Relaxed crystal structures

Sr16Ca7AlTaW7O48 (P1), relaxed in r2SCANh:
{"group": "P1", "cell": {"a": 9.942, "b": 11.597, "c": 11.522, "alpha": 59.83, "beta": 106.76, "gamma": 89.91}, "sites": [["Al", "1a", -0.0019, 0.0005, -0.0008], ["Ca", "1a", -0.0001, 0.5001, -0.0013], ["Ca", "1a", 0.4983, 0.2512, 0.4997], ["Ca", "1a", 0.5005, 0.7488, 0.5001], ["Ca", "1a", -0.0005, 0, 0.5], ["Ca", "1a", 0.0003, 0.4996, 0.5001], ["Ca", "1a", 0.5003, 0.2483, 0.0019], ["Ca", "1a", 0.5006, 0.7513, -0.003], ["Ta", "1a", 0.7543, 0.875, 0.2529], ["W", "1a", 0.7508, 0.3733, 0.2496], ["W", "1a", 0.2438, 0.1239, 0.7484], ["W", "1a", 0.2496, 0.6263, 0.7501], ["W", "1a", 0.25, 0.1218, 0.246], ["W", "1a", 0.2487, 0.6313, 0.243], ["W", "1a", 0.7503, 0.3686, 0.7559], ["W", "1a", 0.7501, 0.8788, 0.7527], ["Sr", "1a", 0.8853, 0.1929, 0.1279], ["Sr", "1a", 0.8818, 0.7124, 0.1296], ["Sr", "1a", 0.3754, 0.4511, 0.6333], ["Sr", "1a", 0.3749, 0.9569, 0.622], ["Sr", "1a", 0.1143, 0.8029, 0.8746], ["Sr", "1a", 0.1171, 0.2876, 0.873], ["Sr", "1a", 0.6255, 0.5539, 0.3625], ["Sr", "1a", 0.626, 0.0415, 0.3743], ["Sr", "1a", 0.1187, 0.831, 0.3596], ["Sr", "1a", 0.1149, 0.3399, 0.3652], ["Sr", "1a", 0.6364, 0.0692, 0.8877], ["Sr", "1a", 0.6196, 0.583, 0.8734], ["Sr", "1a", 0.8751, 0.1725, 0.6359], ["Sr", "1a", 0.8835, 0.6632, 0.6279], ["Sr", "1a", 0.3698, 0.9268, 0.1173], ["Sr", "1a", 0.383, 0.4163, 0.1285], ["O", "1a", 0.8633, 0.9497, 0.0976], ["O", "1a", 0.8218, 0.4345, 0.0947], ["O", "1a", 0.3182, 0.1927, 0.5974], ["O", "1a", 0.3211, 0.6876, 0.5934], ["O", "1a", 0.1439, 0.0521, 0.8989], ["O", "1a", 0.1817, 0.5633, 0.9073], ["O", "1a", 0.6768, 0.8041, 0.407], ["O", "1a", 0.6741, 0.3148, 0.4029], ["O", "1a", 0.1708, 0.0305, 0.3946], ["O", "1a", 0.1732, 0.5537, 0.3963], ["O", "1a", 0.6774, 0.2837, 0.908], ["O", "1a", 0.6807, 0.7849, 0.9067], ["O", "1a", 0.8278, 0.9723, 0.6039], ["O", "1a", 0.8261, 0.4415, 0.6032], ["O", "1a", 0.3252, 0.7128, 0.0928], ["O", "1a", 0.3213, 0.2165, 0.0933], ["O", "1a", 0.1043, 0.0737, 0.122], ["O", "1a", 0.0958, 0.5861, 0.1373], ["O", "1a", 0.6011, 0.3205, 0.6509], ["O", "1a", 0.6035, 0.837, 0.6394], ["O", "1a", 0.8984, 0.9282, 0.8748], ["O", "1a", 0.9024, 0.4156, 0.8594], ["O", "1a", 0.3977, 0.6756, 0.3518], ["O", "1a", 0.396, 0.1627, 0.3613], ["O", "1a", 0.9044, 0.2247, 0.3657], ["O", "1a", 0.9117, 0.7184, 0.3727], ["O", "1a", 0.4056, 0.474, 0.8632], ["O", "1a", 0.3981, 0.976, 0.8693], ["O", "1a", 0.0965, 0.7753, 0.6392], ["O", "1a", 0.0917, 0.2758, 0.6323], ["O", "1a", 0.5964, 0.5268, 0.1329], ["O", "1a", 0.5947, 0.0284, 0.1249], ["O", "1a", 0.8786, 0.1847, 0.8512], ["O", "1a", 0.874, 0.7147, 0.8218], ["O", "1a", 0.3613, 0.4605, 0.3198], ["O", "1a", 0.3719, 0.9567, 0.3195], ["O", "1a", 0.1254, 0.8146, 0.1473], ["O", "1a", 0.1254, 0.2861, 0.1758], ["O", "1a", 0.6356, 0.537, 0.6795], ["O", "1a", 0.626, 0.043, 0.6809], ["O", "1a", 0.1398, 0.0212, 0.6797], ["O", "1a", 0.1355, 0.5225, 0.6853], ["O", "1a", 0.6314, 0.2733, 0.185], ["O", "1a", 0.649, 0.7765, 0.1677], ["O", "1a", 0.8611, 0.9814, 0.3237], ["O", "1a", 0.8653, 0.476, 0.316], ["O", "1a", 0.3707, 0.7269, 0.8133], ["O", "1a", 0.346, 0.2214, 0.8274]]}

Sr16Ca7AlW7SbO48 (P1), relaxed in r2SCANh:
{"group": "P1", "cell": {"a": 9.943, "b": 11.583, "c": 11.521, "alpha": 59.88, "beta": 106.77, "gamma": 89.89}, "sites": [["Al", "1a", -0.0004, 0.0006, -0.0008], ["Ca", "1a", -0.0004, 0.5002, -0.0017], ["Ca", "1a", 0.4988, 0.2513, 0.4995], ["Ca", "1a", 0.501, 0.7485, 0.4999], ["Ca", "1a", -0.0007, -0.0005, 0.5003], ["Ca", "1a", -0.0001, 0.5001, 0.4997], ["Ca", "1a", 0.501, 0.2483, 0.0022], ["Ca", "1a", 0.5009, 0.7516, -0.0032], ["Sb", "1a", 0.756, 0.8754, 0.2503], ["W", "1a", 0.7506, 0.3735, 0.2498], ["W", "1a", 0.244, 0.1239, 0.7483], ["W", "1a", 0.2496, 0.6261, 0.7504], ["W", "1a", 0.2499, 0.1217, 0.2461], ["W", "1a", 0.2485, 0.631, 0.2429], ["W", "1a", 0.7506, 0.3684, 0.7563], ["W", "1a", 0.7501, 0.879, 0.7525], ["Sr", "1a", 0.8851, 0.1921, 0.1287], ["Sr", "1a", 0.8819, 0.7119, 0.1289], ["Sr", "1a", 0.375, 0.451, 0.6332], ["Sr", "1a", 0.375, 0.9563, 0.6219], ["Sr", "1a", 0.1146, 0.8033, 0.8748], ["Sr", "1a", 0.1173, 0.288, 0.873], ["Sr", "1a", 0.6266, 0.556, 0.3636], ["Sr", "1a", 0.6265, 0.0393, 0.3732], ["Sr", "1a", 0.1202, 0.8305, 0.3597], ["Sr", "1a", 0.1144, 0.3394, 0.3649], ["Sr", "1a", 0.6351, 0.0699, 0.8867], ["Sr", "1a", 0.6195, 0.5827, 0.8731], ["Sr", "1a", 0.8752, 0.1731, 0.6362], ["Sr", "1a", 0.8822, 0.6651, 0.6266], ["Sr", "1a", 0.3714, 0.9262, 0.1185], ["Sr", "1a", 0.3837, 0.4162, 0.1286], ["O", "1a", 0.8605, 0.9504, 0.0969], ["O", "1a", 0.8214, 0.4346, 0.0945], ["O", "1a", 0.3183, 0.1929, 0.5973], ["O", "1a", 0.3215, 0.6874, 0.5941], ["O", "1a", 0.1448, 0.052, 0.8992], ["O", "1a", 0.1824, 0.5626, 0.908], ["O", "1a", 0.6741, 0.8011, 0.4059], ["O", "1a", 0.6746, 0.3161, 0.4031], ["O", "1a", 0.1701, 0.0311, 0.3943], ["O", "1a", 0.1722, 0.5543, 0.3956], ["O", "1a", 0.6778, 0.2842, 0.9083], ["O", "1a", 0.6805, 0.7846, 0.9061], ["O", "1a", 0.8275, 0.973, 0.6038], ["O", "1a", 0.8266, 0.44, 0.6039], ["O", "1a", 0.3257, 0.7129, 0.0933], ["O", "1a", 0.3217, 0.215, 0.0937], ["O", "1a", 0.1032, 0.0734, 0.1217], ["O", "1a", 0.0957, 0.5861, 0.1369], ["O", "1a", 0.6013, 0.3195, 0.6518], ["O", "1a", 0.6042, 0.8368, 0.6391], ["O", "1a", 0.8983, 0.9286, 0.8751], ["O", "1a", 0.9025, 0.4161, 0.8589], ["O", "1a", 0.3963, 0.6752, 0.3522], ["O", "1a", 0.3958, 0.1625, 0.361], ["O", "1a", 0.9037, 0.2239, 0.3646], ["O", "1a", 0.9108, 0.7183, 0.3703], ["O", "1a", 0.4055, 0.4734, 0.8635], ["O", "1a", 0.3978, 0.9756, 0.8686], ["O", "1a", 0.0971, 0.7754, 0.6408], ["O", "1a", 0.0923, 0.2763, 0.6329], ["O", "1a", 0.5969, 0.5276, 0.1333], ["O", "1a", 0.5977, 0.0295, 0.1266], ["O", "1a", 0.8792, 0.1839, 0.8522], ["O", "1a", 0.8748, 0.7152, 0.8217], ["O", "1a", 0.3606, 0.4602, 0.3198], ["O", "1a", 0.3699, 0.9557, 0.3199], ["O", "1a", 0.1243, 0.8154, 0.1464], ["O", "1a", 0.125, 0.2862, 0.1751], ["O", "1a", 0.6357, 0.5367, 0.6791], ["O", "1a", 0.6254, 0.0429, 0.6809], ["O", "1a", 0.1392, 0.0219, 0.6793], ["O", "1a", 0.1352, 0.5232, 0.6845], ["O", "1a", 0.6303, 0.2737, 0.1854], ["O", "1a", 0.6486, 0.7789, 0.1653], ["O", "1a", 0.8627, 0.9772, 0.3269], ["O", "1a", 0.8667, 0.4752, 0.3163], ["O", "1a", 0.3713, 0.7265, 0.8139], ["O", "1a", 0.3473, 0.2207, 0.8281]]}

Sr2YTaO6 (Fm-3m), relaxed in r2SCANh:
{"group": "Fm-3m", "cell": {"a": 8.327}, "sites": [["Sr", "8c", 0.25, 0.25, 0.25], ["Ta", "4a", 0, 0, 0], ["Y", "4b", 0.5, 0.5, 0.5], ["O", "24e", 0.2368, 0, 0]]}
